Relaxed surfaces of CaMgS2 (P3m1)

Miller indices refer to the conventional cell with roughly a = 4.0 Å, c = 6.6 Å. A slab's termination, or an adsorbate's site, needn't be the most stable one. Unless it was free, the lattice is the bulk crystal's, which may come from another functional.

A (01-12) slab (6 Ca, 6 Mg and 12 S atoms), relaxed in r2SCAN+rVV10 with the first 10 atoms held:
24
Lattice="4.0106 0 0 0 9.633 0 0 0 28.8925" pbc="T T F"
Mg 0 8.641 11.757
Ca 0 4.887 12.323
S 2.005 3.131 12.48
S 0 9.578 14.124
Mg 2.005 1.513 14.164
Ca 2.005 7.392 14.729
S 0 5.635 14.886
S 2.005 2.45 16.53
Mg 0 4.018 16.57
Ca 0 0.263 17.135
S 2.005 7.126 7.289
Ca 0 8.657 7.718
Mg 2.005 5.895 9.319
S 0 4.451 9.498
S 0 0.548 9.879
Ca 2.005 2.427 9.965
S 2.005 7.116 11.663
S 2.005 8.139 17.307
S 0 4.867 18.862
Mg 2.005 6.443 18.999
Ca 2.005 2.879 19.436
S 0 1.156 19.782
Mg 0 8.644 20.818
S 2.005 7.423 21.184

A (11-20) slab (7 Ca, 7 Mg and 14 S atoms), relaxed in r2SCAN+rVV10:
28
Lattice="6.6738 0 0 0 6.9466 0 0 0 27.0518" pbc="T T F"
S 5.277 5.607 7.188
Ca 6.613 3.343 7.585
S 1.792 1.189 7.73
Mg 3.185 6.182 8.007
Ca 6.519 6.84 9.298
S 5.149 2.217 9.449
S 1.784 4.66 9.53
Mg 2.801 2.347 9.595
S 5.092 5.796 11.405
Ca 6.414 3.444 11.498
S 1.693 1.171 11.577
Mg 2.75 5.829 11.593
Mg 2.728 2.319 13.526
S 5.07 2.34 13.526
S 1.664 4.641 13.526
Ca 6.365 6.934 13.526
S 1.693 1.171 15.475
Mg 2.75 5.829 15.459
Ca 6.414 3.444 15.554
S 5.092 5.796 15.647
Mg 2.801 2.347 17.456
S 1.784 4.66 17.522
S 5.149 2.217 17.603
Ca 6.519 6.84 17.754
Mg 3.185 6.182 19.044
S 1.792 1.189 19.321
Ca 6.613 3.343 19.467
S 5.277 5.607 19.864

A (01-11) slab (10 Ca, 10 Mg and 20 S atoms), relaxed in r2SCAN+rVV10 with the first 16 atoms held:
40
Lattice="7.7861 0 0 2.0658 7.7506 0 0 0 30.425" pbc="T T F"
S 1.807 1.594 12.594
S 2.84 5.469 12.594
Ca 3.98 3.09 13.007
Ca 5.013 6.965 13.007
S 5.652 0.569 13.133
S 6.685 4.444 13.133
Mg 7.592 2.127 13.672
Mg 8.625 6.002 13.672
S 3.873 3.118 15.675
S 4.906 6.994 15.675
Ca 5.013 0.739 16.088
Ca 6.046 4.614 16.088
S 7.718 2.093 16.214
S 8.751 5.969 16.214
Mg 1.872 3.652 16.753
Mg 2.905 7.527 16.753
Mg 7.794 6.242 8.633
S 8.459 4.043 9.223
S 7.425 0.035 9.253
Ca 1.894 1.623 9.951
Ca 3.036 5.39 9.992
S 5.786 6.766 9.971
S 4.541 2.93 10.127
Mg 5.559 0.749 10.7
Mg 6.511 4.335 10.695
S 4.948 0.797 18.729
S 5.975 4.604 18.73
S 1.963 3.624 19.194
S 3.037 7.49 19.216
Ca 7.151 2.24 19.319
Ca 8.069 6.165 19.494
Mg 2.905 1.302 19.813
Mg 3.937 5.16 19.803
S 7.164 2.173 22.034
S 8.264 6.181 22.115
S 3 1.376 22.218
Ca 1.554 3.783 22.228
S 4.061 5.022 22.204
Mg 4.926 2.79 22.303
Ca 2.766 7.511 22.261

A (11-22) slab (7 Ca, 7 Mg and 14 S atoms), relaxed in r2SCAN+rVV10 with the first 10 atoms held:
28
Lattice="6.9466 0 0 0 7.7861 0 0 0 27.2208" pbc="T T F"
S 2.316 5.175 12.122
S 1.158 1.33 12.15
Mg 4.631 6.082 12.666
Ca 3.473 2.47 12.836
S 5.789 4.142 13.84
S 4.631 0.297 13.869
Mg 1.158 5.049 14.385
Ca 0 1.437 14.554
S 2.316 3.109 15.559
S 1.158 7.051 15.588
S 1.04 3.613 8.777
S 2.45 7.375 8.984
Ca 3.292 4.833 9.382
Mg 4.62 0.244 9.785
Mg 2.072 1.81 9.757
S 4.463 2.516 10.241
S 5.789 6.138 10.475
Mg 1.109 6.98 11.056
Ca 6.833 3.645 11.214
Mg 4.598 3.945 16.248
Ca 3.451 0.504 16.439
S 5.828 2.02 17.06
S 4.528 5.982 17.427
Mg 1.002 2.913 18.033
Ca 6.91 7.161 17.967
S 2.115 0.912 18.881
S 0.831 4.913 19.3
Ca 3.004 6.265 19.554

A (01-11) slab (15 Ca, 15 Mg and 30 S atoms), relaxed in r2SCAN+rVV10 with the first 24 atoms held:
60
Lattice="7.7861 0 0 3.0988 11.6259 0 0 0 30.425" pbc="T T F"
S 1.807 1.594 12.594
S 2.84 5.469 12.594
S 3.873 9.344 12.594
Ca 3.98 3.09 13.007
Ca 5.013 6.965 13.007
Ca 6.046 10.84 13.007
S 5.652 0.569 13.133
S 6.685 4.444 13.133
S 7.718 8.319 13.133
Mg 7.592 2.127 13.672
Mg 8.625 6.002 13.672
Mg 9.658 9.878 13.672
S 3.873 3.118 15.675
S 4.906 6.994 15.675
S 5.939 10.869 15.675
Ca 5.013 0.739 16.088
Ca 6.046 4.614 16.088
Ca 7.079 8.49 16.088
S 7.718 2.093 16.214
S 8.751 5.969 16.214
S 9.784 9.844 16.214
Mg 1.872 3.652 16.753
Mg 2.905 7.527 16.753
Mg 3.938 11.402 16.753
Mg 8.862 10.098 8.762
S 9.528 7.91 9.216
S 7.446 0.016 9.269
S 8.511 4.003 9.33
Ca 1.873 1.712 9.917
Ca 2.914 5.406 9.928
Ca 4.11 9.232 9.969
S 6.85 10.611 10.023
S 4.542 2.956 10.179
S 5.571 6.8 10.179
Mg 6.53 4.478 10.518
Mg 5.583 0.822 10.656
Mg 7.565 8.114 10.656
S 4.992 0.735 18.813
S 5.968 4.588 18.788
S 7.039 8.582 18.78
Ca 7.174 2.248 19.199
S 1.981 3.603 19.234
Ca 9.263 9.972 19.232
S 4.077 11.364 19.228
S 3.043 7.486 19.25
Ca 8.069 6.172 19.423
Mg 2.893 1.313 19.671
Mg 3.933 5.179 19.796
Mg 4.976 8.988 19.802
S 7.177 2.207 21.986
S 9.279 9.952 22.004
S 8.235 6.196 22.055
Mg 7.029 10.471 22.144
Ca 3.668 11.462 22.121
S 3.113 1.205 22.163
Mg 4.959 2.841 22.151
Ca 1.519 3.85 22.166
S 4.021 4.99 22.22
Ca 2.722 7.497 22.219
S 5.082 9.133 22.223
